Relaxed point defects in InTlSe2 (P63/mmc)

Each is one defect in a periodic cell, named by the atoms that it adds and removes. Nearby atoms may have rearranged, and its site needn't be the most stable one. Unless it was free, the lattice is the bulk crystal's, which may come from another functional.

Tl in place of one Se atom (In14Se27Tl15, charge -1), relaxed in r2SCAN+rVV10:
56
Lattice="8.0116 6.9382 0 -2.0029 10.4074 0 0 0 15.3213" pbc="T T T"
In -0.007 6.906 0.026
In 4 6.958 0.029
In 2.026 10.377 0.065
In 4.024 13.928 0.099
Se 1.907 5.563 1.452
Se 0.042 9.208 1.514
Se 1.841 12.76 1.491
Se 5.946 5.841 1.577
Se 3.918 9.157 1.642
Se 5.963 12.848 1.634
Tl -0.108 2.165 1.848
Tl 4.004 4.687 3.792
Tl 1.969 8.038 3.798
Tl 3.988 11.61 3.813
Tl 6.074 15.12 3.752
Tl -0.031 4.703 3.937
Tl 0.112 11.505 3.945
Tl 5.957 8.015 4.055
Se 1.996 5.761 6.15
Se 3.983 9.26 6.089
Se 5.993 12.737 6.117
Se 1.989 12.753 6.143
Se 0.005 2.314 6.164
Se 6.008 5.767 6.15
Se -0.017 9.276 6.165
In 6.005 10.415 7.637
In 1.999 3.484 7.708
In 0.012 6.939 7.672
In 4.011 6.936 7.661
In 8.005 6.95 7.714
In 1.985 10.425 7.654
In 4.001 13.861 7.694
Se -0.021 4.641 9.223
Se 4.005 4.63 9.22
Se 2.022 8.106 9.184
Se 5.985 8.106 9.2
Se 4.013 11.531 9.169
Se 0.022 11.579 9.245
Se 6.041 15.021 9.208
Tl 2.017 5.835 11.445
Tl 0.028 9.217 11.449
Tl 2.105 12.728 11.446
Tl -0.07 2.289 11.514
Tl 6.031 5.777 11.468
Tl 5.94 12.715 11.483
Tl 3.912 9.319 11.615
Se 0.058 4.664 13.637
Se 5.944 8.048 13.632
Se 0.159 11.557 13.601
Se 4.162 4.699 13.73
Se 2.015 8.066 13.829
Se 6.037 14.995 13.8
Se 4.023 11.577 13.923
In 2.154 3.514 14.947
In -1.939 10.44 15.16
In 6.058 10.411 15.306

Tl in place of one Se atom (In14Se27Tl15, charge -3), relaxed in r2SCAN+rVV10:
56
Lattice="8.0116 6.9382 0 -2.0029 10.4074 0 0 0 15.3213" pbc="T T T"
In 2.003 10.4 0.039
In 4.008 6.937 0.061
In 4.009 13.885 0.128
Se 0.031 9.237 1.485
Se 5.94 5.776 1.606
Se 1.987 5.854 1.602
Se 3.955 9.217 1.597
Se 6.054 12.845 1.597
Tl -0.017 2.226 1.7
Se 2.114 12.633 1.658
Tl 3.988 4.663 3.729
Tl 2.001 8.158 3.687
Tl 4.138 11.553 3.746
Tl 6.097 15.127 3.725
Tl 0.049 4.713 3.881
Tl 5.999 8.062 3.905
Tl 0.131 11.516 3.87
Se 1.985 5.791 6.121
Se 6.005 5.785 6.111
Se 4.008 9.257 6.112
Se 1.993 12.74 6.099
Se 6.037 12.751 6.115
Se -0.002 2.317 6.152
Se -0.029 9.292 6.166
In 4.012 6.941 7.639
In 1.991 10.43 7.638
In 4 13.875 7.643
In 1.994 3.486 7.668
In 0.002 6.944 7.677
In 8.004 6.95 7.71
In 5.996 10.411 7.651
Se 3.996 11.554 9.148
Se -0.023 4.63 9.221
Se 3.983 4.621 9.17
Se 2.018 8.099 9.17
Se 5.984 8.09 9.222
Se 0.02 11.58 9.241
Se 5.99 15.037 9.192
Tl 2.02 5.839 11.488
Tl 0 9.127 11.506
Tl 2.07 12.762 11.511
Tl 5.893 12.758 11.532
Tl -0.04 2.295 11.58
Tl 5.896 5.681 11.554
Tl 3.879 9.348 11.555
Se 0 4.766 13.528
Se 5.835 7.995 13.521
Se 0.174 11.425 13.503
Se 2.034 8.063 13.823
Se 5.976 14.99 13.798
Se 4.013 4.589 13.898
Se 4.009 11.577 13.889
In 0.002 0.053 15.105
In 6.078 10.393 15.22
In 1.956 3.401 15.264
In 0.019 6.916 15.314

Tl in place of one Se atom (In14Se27Tl15, charge +2, atomic moments summing to 0.5 μB), relaxed in r2SCAN+rVV10:
56
Lattice="8.0116 6.9382 0 -2.0029 10.4074 0 0 0 15.3213" pbc="T T T"
In 0.012 6.906 0.009
In 4.007 6.966 0.049
In 4.008 13.873 0.044
In 1.976 10.41 0.055
Se 1.959 5.713 1.526
Se 6.095 5.884 1.489
Se -0.116 9.353 1.504
Se 6.021 12.672 1.525
Se 1.891 12.79 1.537
Se 4.065 9.27 1.554
Tl 0.105 1.976 1.857
Tl 4.071 4.708 3.82
Tl 2.035 8.17 3.844
Tl 6.05 15.059 3.816
Tl 4.023 11.643 3.851
Tl 0.035 4.647 4.024
Tl 5.974 8.072 4.094
Tl 0.153 11.528 4.126
Se 1.997 5.79 6.083
Se 6.028 5.801 6.14
Se -0.018 9.254 6.141
Se 3.986 9.281 6.101
Se 6.017 12.726 6.134
Se 2.007 12.759 6.141
Se 0.01 2.323 6.176
In 4.012 6.969 7.636
In 2.011 3.494 7.682
In 0.013 6.922 7.665
In 8.001 6.946 7.709
In 1.974 10.424 7.663
In 6.002 10.437 7.668
In 4.013 13.882 7.694
Se 0.013 4.639 9.196
Se 4.011 4.678 9.179
Se 2.002 8.091 9.172
Se 5.981 8.137 9.183
Se -0.002 11.567 9.201
Se 3.971 11.561 9.184
Se 6.014 15.012 9.205
Tl -0.035 2.283 11.447
Tl 5.997 5.816 11.377
Tl -0.007 9.205 11.433
Tl 5.953 12.59 11.378
Tl 1.948 12.752 11.409
Tl 1.951 5.79 11.453
Tl 3.916 9.211 11.483
Se 4.149 4.716 13.731
Se 6.025 14.837 13.671
Se 0.001 4.553 13.812
Se 6.022 8.15 13.772
Se 0.014 11.581 13.755
Se 3.879 11.597 13.762
Se 2.003 8.086 13.858
In 6.013 17.113 14.933
In 2.196 3.591 15.067
In 5.843 10.503 15.132

Tl in place of one Se atom (In14Se27Tl15, charge -2, atomic moments summing to 0.6 μB), relaxed in r2SCAN+rVV10:
56
Lattice="8.0116 6.9382 0 -2.0029 10.4074 0 0 0 15.3213" pbc="T T T"
In 2.016 10.404 0.042
In 3.988 6.939 0.063
In 4.016 13.902 0.112
Se -0.008 9.27 1.456
Se 1.949 5.744 1.564
Se 6.01 5.865 1.551
Se 3.899 9.198 1.623
Se 2.037 12.704 1.607
Se 6.021 12.856 1.606
Tl -0.009 2.216 1.739
Tl 1.962 8.12 3.723
Tl 6.087 15.126 3.748
Tl 4.033 4.711 3.756
Tl 4.078 11.586 3.765
Tl 0.005 4.696 3.932
Tl 5.99 8.061 3.942
Tl 0.138 11.513 3.903
Se 1.989 5.781 6.117
Se 6.012 5.788 6.13
Se 3.992 9.262 6.101
Se 6.02 12.749 6.121
Se 1.997 12.758 6.106
Se -0.002 2.313 6.157
Se -0.031 9.285 6.168
In 4.009 6.944 7.641
In 1.988 10.431 7.636
In 5.998 10.41 7.647
In 1.996 3.484 7.673
In 0.002 6.943 7.676
In 8.006 6.948 7.718
In 3.999 13.878 7.666
Se -0.016 4.634 9.217
Se 3.982 4.628 9.181
Se 2.021 8.105 9.171
Se 5.981 8.093 9.218
Se 3.994 11.545 9.157
Se 0.021 11.579 9.24
Se 6.005 15.028 9.21
Tl -0.053 2.301 11.532
Tl 5.923 5.696 11.532
Tl 2.017 5.838 11.482
Tl 0.019 9.157 11.468
Tl 5.929 12.707 11.495
Tl 2.072 12.761 11.474
Tl 3.915 9.323 11.556
Se 0.165 11.455 13.519
Se 0.026 4.715 13.587
Se 5.908 8 13.586
Se 2.031 8.065 13.826
Se 5.996 14.964 13.76
Se 4.036 4.611 13.868
Se 4.014 11.571 13.891
In -1.961 10.416 15.047
In 1.985 3.388 15.176
In 0.011 6.907 15.316
In 6.056 10.398 15.272

Tl in place of one In atom (In13Se28Tl15, charge -2), relaxed in r2SCAN+rVV10:
56
Lattice="8.0116 6.9382 0 -2.0029 10.4074 0 0 0 15.3213" pbc="T T T"
In 1.996 10.387 -0.001
In 6.033 10.392 -0.001
In 4.001 13.917 0.01
Se 1.996 5.782 1.455
Se 4.038 9.278 1.53
Se 1.985 12.703 1.525
Se 5.993 12.769 1.537
Se 0.001 2.571 1.675
Se 5.784 5.696 1.672
Se 0.22 9.15 1.668
Tl 3.888 4.571 3.787
Tl 0.071 4.783 3.763
Tl 2.162 7.998 3.772
Tl 6.079 8.087 3.764
Tl 0.032 11.554 3.757
Tl 4.048 11.601 3.833
Tl 6.043 15.096 3.75
Se 0.006 2.326 6.098
Se 6 5.778 6.11
Se 0.014 9.242 6.116
Se 4.021 9.254 6.1
Se 1.991 12.714 6.113
Se 6.013 12.752 6.113
Se 2.009 5.8 6.184
In 2 10.406 7.64
In 6.01 10.408 7.624
In 4.008 13.875 7.648
In 0.003 0.002 7.655
In 2.005 3.475 7.664
In 0.002 6.941 7.688
In 4.012 6.942 7.671
Se 4.002 11.549 9.127
Se -0.001 4.598 9.199
Se 4.021 4.635 9.199
Se 1.992 8.095 9.211
Se 5.998 8.105 9.192
Se 0.012 11.573 9.201
Se 6.006 15.022 9.213
Tl 1.964 5.75 11.482
Tl 3.849 9.351 11.54
Tl 5.94 12.567 11.548
Tl 2.125 12.778 11.525
Tl -0.033 2.253 11.562
Tl 5.982 5.796 11.555
Tl -0.067 9.262 11.55
Se 5.791 8.199 13.644
Se 0.227 11.653 13.639
Se 6.01 14.779 13.637
Se 0.016 4.579 13.774
Se 4.026 4.646 13.784
Se 1.973 8.071 13.783
Se 4.015 11.567 13.857
Tl 0.001 0.002 15.318
In 2.01 3.433 15.3
In -0.022 6.956 15.313
In 4.016 6.962 15.313

In in place of one Se atom (In15Se27Tl14, charge +1), relaxed in r2SCAN+rVV10:
56
Lattice="8.0116 6.9382 0 -2.0029 10.4074 0 0 0 15.3213" pbc="T T T"
In -0.004 6.919 0.003
In 1.994 10.415 0.049
In 4.001 6.959 0.052
In 4.028 13.884 0.053
Se 1.939 5.716 1.523
Se 6.098 5.909 1.503
Se -0.103 9.386 1.508
Se 6.035 12.68 1.533
Se 1.887 12.802 1.537
Se 4.062 9.257 1.562
In 0.113 1.617 1.931
Tl 4.046 4.74 3.822
Tl 2.044 8.171 3.844
Tl 4.015 11.645 3.846
Tl 6.056 15.072 3.805
Tl 0.029 4.549 3.948
Tl 5.96 8.034 4.06
Tl 0.263 11.437 4.055
Se 1.976 5.798 6.079
Se 3.964 9.298 6.101
Se 6.021 12.739 6.138
Se 2.014 12.8 6.149
Se 0.006 2.321 6.183
Se 6.028 5.808 6.158
Se -0.043 9.254 6.174
In 3.998 6.971 7.628
In 6.012 10.435 7.649
In 1.997 3.506 7.672
In 0.003 6.939 7.679
In 7.996 6.969 7.737
In 1.973 10.443 7.652
In 4.009 13.888 7.692
Se 0.003 4.654 9.214
Se 3.986 4.689 9.182
Se 2.005 8.094 9.178
Se 5.959 8.142 9.204
Se 0.018 11.588 9.224
Se 3.993 11.565 9.168
Se 6.003 15.028 9.232
Tl -0.034 2.296 11.439
Tl 1.959 5.8 11.446
Tl 5.949 5.796 11.394
Tl 0.006 9.211 11.421
Tl 5.938 12.614 11.392
Tl 2.044 12.777 11.443
Tl 3.863 9.281 11.491
Se 5.919 8.128 13.639
Se 0.095 11.602 13.657
Se 6.029 14.903 13.693
Se -0.005 4.556 13.797
Se 4.124 4.703 13.778
Se 3.937 11.599 13.821
Se 1.996 8.083 13.862
In 5.999 17.275 14.858
In 2.135 3.551 15.105
In 5.93 10.413 15.184

In in place of one Se atom (In15Se27Tl14, charge +3), loosely relaxed in r2SCAN+rVV10:
56
Lattice="8.0116 6.9382 0 -2.0029 10.4074 0 0 0 15.3213" pbc="T T T"
In 1.959 10.397 0.038
In 3.991 6.999 0.058
Se 1.948 5.756 1.508
Se 6.035 5.811 1.475
Se -0.137 9.358 1.516
Se 5.995 12.72 1.518
Se 1.828 12.795 1.527
Se 4.005 9.295 1.596
In 0.914 1.756 1.835
Tl 4.05 4.681 3.833
Tl 6.03 15.068 3.848
Tl 0.022 4.637 3.928
Tl 1.999 8.148 3.862
Tl 4 11.66 3.857
Tl 6.064 8.179 3.963
Tl 0.093 11.545 4.441
Se 1.98 5.763 6.101
Se 6.029 5.804 6.116
Se 3.989 9.27 6.084
Se 6.01 12.724 6.139
Se 0.002 2.332 6.18
Se -0.001 9.25 6.164
Se 1.998 12.732 6.167
In 4.004 6.958 7.611
In 2.009 3.493 7.718
In 0.013 6.88 7.696
In 7.982 6.95 7.712
In 1.993 10.399 7.707
In 5.963 10.444 7.678
In 4.035 13.919 7.704
Se -0.008 4.614 9.218
Se 4.024 4.686 9.196
Se 2.005 8.077 9.186
Se 5.96 8.14 9.171
Se -0.015 11.56 9.203
Se 3.964 11.583 9.212
Se 6.019 15.013 9.219
Tl -0.063 2.254 11.447
Tl 6.017 5.856 11.35
Tl 0.005 9.226 11.445
Tl 5.953 12.577 11.398
Tl 1.899 12.746 11.416
Tl 1.924 5.79 11.457
Tl 3.937 9.193 11.471
Se 6.026 14.849 13.637
Se 4.157 4.751 13.671
Se -0.05 4.52 13.846
Se 1.987 8.093 13.842
Se -0.05 11.593 13.836
Se 3.865 11.591 13.773
Se 6.024 8.195 13.882
In 2.205 3.684 15.009
In 5.928 17.072 14.977
In 5.798 10.521 15.237
In -0.002 6.881 15.278
In 4.001 13.884 15.302

In in place of one Se atom (In15Se27Tl14, charge -1), relaxed in r2SCAN+rVV10:
56
Lattice="8.0116 6.9382 0 -2.0029 10.4074 0 0 0 15.3213" pbc="T T T"
In -0.005 6.905 0.021
In 4.005 6.959 0.025
In 6.077 10.408 0.03
In 2.029 10.377 0.065
In 4.022 13.931 0.09
Se 1.901 5.562 1.449
Se 0.051 9.198 1.515
Se 1.841 12.76 1.49
Se 5.941 5.839 1.576
Se 3.906 9.154 1.647
Se 5.959 12.863 1.633
In -0.135 2.153 1.839
Tl 4.001 4.693 3.793
Tl 1.97 8.034 3.806
Tl 3.982 11.615 3.808
Tl 6.073 15.129 3.754
Tl -0.034 4.671 3.908
Tl 0.083 11.524 3.914
Tl 5.978 8.033 4.031
Se 6.005 5.773 6.144
Se 3.986 9.261 6.083
Se 5.996 12.735 6.113
Se 1.984 12.754 6.135
Se 0.006 2.314 6.171
Se 1.99 5.757 6.153
Se -0.019 9.276 6.163
In 1.986 10.425 7.646
In 6.006 10.416 7.637
In 2 3.484 7.712
In 0.011 6.943 7.672
In 4.01 6.938 7.655
In 8.006 6.95 7.713
In 4 13.862 7.682
Se -0.023 4.644 9.229
Se 4.007 4.632 9.218
Se 2.025 8.108 9.183
Se 5.984 8.106 9.199
Se 4.014 11.533 9.163
Se 0.026 11.579 9.247
Se 6.037 15.024 9.207
Tl 2.011 5.826 11.441
Tl 0.024 9.206 11.447
Tl 2.111 12.721 11.444
Tl -0.068 2.283 11.517
Tl 6.03 5.778 11.477
Tl 5.934 12.717 11.487
Tl 3.926 9.311 11.615
Se 0.049 4.657 13.642
Se 0.166 11.553 13.601
Se 4.153 4.693 13.731
Se 5.954 8.052 13.65
Se 2.02 8.064 13.825
Se 6.041 15.02 13.811
Se 4.048 11.564 13.941
In 2.143 3.505 14.958
In -1.922 10.462 15.194

In in place of one Se atom (In15Se27Tl14, charge -3), relaxed in r2SCAN+rVV10:
56
Lattice="8.0116 6.9382 0 -2.0029 10.4074 0 0 0 15.3213" pbc="T T T"
In 2 10.398 0.044
In 4.012 6.943 0.067
In 4.01 13.881 0.129
Se 0.037 9.222 1.499
Se 5.929 5.763 1.615
Se 1.992 5.855 1.604
Se 3.942 9.219 1.61
Se 6.053 12.853 1.602
In -0.009 2.244 1.657
Se 2.111 12.635 1.658
Tl 3.99 4.669 3.747
Tl 2.006 8.152 3.714
Tl 6.097 15.125 3.74
Tl 0.097 11.543 3.845
Tl 4.134 11.559 3.755
Tl 0.047 4.68 3.852
Tl 6.043 8.087 3.865
Se 1.98 5.787 6.133
Se 6.006 5.79 6.109
Se 4.015 9.259 6.115
Se 1.991 12.739 6.101
Se 6.038 12.747 6.123
Se -0.002 2.316 6.168
Se -0.028 9.289 6.171
In 4.013 6.941 7.639
In 1.994 10.43 7.639
In 4.001 13.879 7.641
In 1.993 3.483 7.68
In -0.002 6.944 7.685
In 8.003 6.95 7.715
In 5.999 10.41 7.664
Se -0.023 4.631 9.239
Se 3.983 4.621 9.175
Se 2.02 8.099 9.175
Se 5.983 8.086 9.235
Se 3.997 11.556 9.154
Se 5.99 15.041 9.203
Se 0.021 11.576 9.252
Tl 2.014 5.829 11.495
Tl -0.001 9.132 11.514
Tl 2.069 12.751 11.52
Tl 5.896 12.759 11.543
Tl -0.04 2.288 11.595
Tl 5.891 5.672 11.569
Tl 3.891 9.334 11.561
Se -0.001 4.762 13.546
Se 5.842 7.989 13.541
Se 0.173 11.429 13.527
Se 2.035 8.063 13.826
Se 5.978 15.014 13.818
Se 3.999 4.58 13.916
Se 4.029 11.565 13.906
In 0.003 0.058 15.163
In 1.96 3.402 15.299
In 0.021 6.912 15.318
In 6.081 10.386 15.265

In in place of one Se atom (In15Se27Tl14, charge +2, atomic moments summing to 0.5 μB), relaxed in r2SCAN+rVV10:
56
Lattice="8.0116 6.9382 0 -2.0029 10.4074 0 0 0 15.3213" pbc="T T T"
In 0.013 6.903 0.002
In 1.978 10.413 0.05
In 4.004 13.879 0.043
In 4.002 6.976 0.051
Se 1.962 5.739 1.536
Se 6.108 5.909 1.48
Se -0.123 9.375 1.496
Se 6.019 12.698 1.528
Se 1.881 12.798 1.54
Se 4.054 9.278 1.566
In 0.147 1.633 1.89
Tl 4.076 4.723 3.813
Tl 2.02 8.175 3.836
Tl 4.02 11.649 3.85
Tl 6.049 15.075 3.822
Tl 0.041 4.595 3.942
Tl 5.976 8.1 4.097
Tl 0.171 11.542 4.158
Se 1.992 5.788 6.077
Se 6.032 5.808 6.135
Se 3.978 9.288 6.1
Se 6.021 12.728 6.125
Se 2.015 12.77 6.148
Se 0.014 2.322 6.175
Se -0.017 9.263 6.151
In 4.004 6.969 7.627
In 2.012 3.501 7.682
In 0.01 6.925 7.659
In 7.999 6.956 7.717
In 1.974 10.427 7.676
In 6.002 10.439 7.658
In 4.023 13.891 7.689
Se 0.013 4.645 9.194
Se 4.009 4.689 9.18
Se 2 8.084 9.175
Se 5.974 8.143 9.183
Se 0.003 11.578 9.213
Se 3.98 11.568 9.182
Se 6.008 15.015 9.212
Tl -0.041 2.297 11.438
Tl 5.978 5.821 11.376
Tl 0.003 9.205 11.422
Tl 5.955 12.584 11.382
Tl 1.977 12.768 11.416
Tl 1.946 5.784 11.46
Tl 3.903 9.224 11.477
Se 5.983 8.168 13.747
Se 0.053 11.598 13.715
Se 6.024 14.842 13.663
Se 4.132 4.715 13.757
Se 3.896 11.595 13.784
Se -0.01 4.532 13.852
Se 1.993 8.089 13.855
In 6.014 17.159 14.844
In 2.168 3.58 15.113
In 5.853 10.489 15.186

In in place of one Se atom (In15Se27Tl14, charge -2, atomic moments summing to 0.6 μB), relaxed in r2SCAN+rVV10:
56
Lattice="8.0116 6.9382 0 -2.0029 10.4074 0 0 0 15.3213" pbc="T T T"
In 2.016 10.402 0.044
In 3.991 6.941 0.067
In 4.016 13.899 0.112
Se 0.004 9.251 1.467
Se 1.949 5.75 1.567
Se 5.997 5.848 1.564
Se 3.896 9.198 1.628
Se 2.036 12.7 1.609
Se 6.02 12.867 1.614
In -0.016 2.241 1.706
Tl 4.031 4.712 3.773
Tl 1.977 8.119 3.752
Tl 4.074 11.588 3.771
Tl 6.09 15.124 3.764
Tl 0.005 4.665 3.907
Tl 6.03 8.088 3.912
Tl 0.102 11.534 3.877
Se 1.984 5.775 6.133
Se 6.015 5.793 6.129
Se 3.999 9.264 6.108
Se 6.023 12.742 6.131
Se 1.99 12.754 6.107
Se -0.002 2.314 6.171
Se -0.03 9.281 6.175
In 4.01 6.944 7.643
In 1.99 10.43 7.639
In 1.994 3.479 7.685
In -0.001 6.945 7.687
In 8.007 6.949 7.723
In 6.002 10.407 7.662
In 3.998 13.879 7.659
Se -0.017 4.637 9.232
Se 3.983 4.626 9.182
Se 2.026 8.105 9.179
Se 5.982 8.087 9.229
Se 3.995 11.545 9.163
Se 6 15.032 9.214
Se 0.024 11.575 9.252
Tl -0.053 2.294 11.545
Tl 5.92 5.693 11.549
Tl 2.016 5.827 11.486
Tl 0.012 9.155 11.479
Tl 5.929 12.711 11.504
Tl 2.065 12.751 11.483
Tl 3.933 9.305 11.559
Se 0.163 11.457 13.542
Se 0.026 4.715 13.6
Se 5.923 8 13.619
Se 2.035 8.067 13.825
Se 5.995 14.988 13.78
Se 4.023 4.601 13.883
Se 4.032 11.563 13.905
In -1.954 10.422 15.11
In 1.976 3.384 15.208
In 0.011 6.905 15.315
In 6.062 10.403 15.313

In in place of one Tl atom (In15Se28Tl13, charge +2), relaxed in r2SCAN+rVV10:
56
Lattice="8.0116 6.9382 0 -2.0029 10.4074 0 0 0 15.3213" pbc="T T T"
In 3.909 6.902 0.037
In -0.051 7.101 0.109
In 2.146 10.358 0.152
Se -0.005 2.325 1.325
Se 1.904 12.736 1.429
Se 1.867 5.736 1.465
Se 5.984 5.835 1.459
Se -0.038 9.439 1.489
Se 5.979 12.725 1.476
Se 4.089 9.2 1.577
Tl -0.032 4.527 3.764
Tl 4.068 4.675 3.823
Tl 6.056 15.066 3.835
Tl 2.059 8.096 3.865
Tl 6.169 8.111 3.884
Tl 4.068 11.585 3.867
Tl 0.011 11.711 3.853
Se 1.901 5.635 6.095
Se 0.031 9.295 6.051
Se 2.048 12.734 6.109
Se 6.076 5.833 6.211
Se 4.147 9.177 6.208
Se 6.075 12.644 6.197
Se 0.009 2.281 6.308
In 3.877 6.795 7.482
In 0.013 7.015 7.557
In 2.07 10.392 7.611
In 4.052 13.851 7.644
In 2.039 3.387 7.785
In -1.908 10.415 7.794
In 6.116 10.374 7.88
Se 2.042 8.021 9.075
Se 4.066 4.658 9.163
Se 4.041 11.516 9.189
Se 6.076 14.984 9.175
Se 0.148 11.483 9.251
Se 0.107 4.45 9.515
Se 6.346 8.191 9.711
Tl 3.827 9.236 11.447
Tl 5.995 5.634 11.489
Tl 2.012 5.874 11.483
Tl 0.004 9.118 11.457
Tl 2.022 12.751 11.457
Tl 5.855 12.769 11.456
In -0.212 2.419 11.712
Se -0.289 11.687 13.287
Se -0.099 4.534 13.499
Se 5.967 8.152 13.606
Se 3.971 4.653 13.761
Se 3.924 11.557 13.796
Se 6.024 15.019 13.792
Se 1.957 8.142 13.871
In 1.931 3.466 15.122
In 7.935 6.982 15.161
In 5.98 10.422 15.241
In 3.958 13.9 15.305
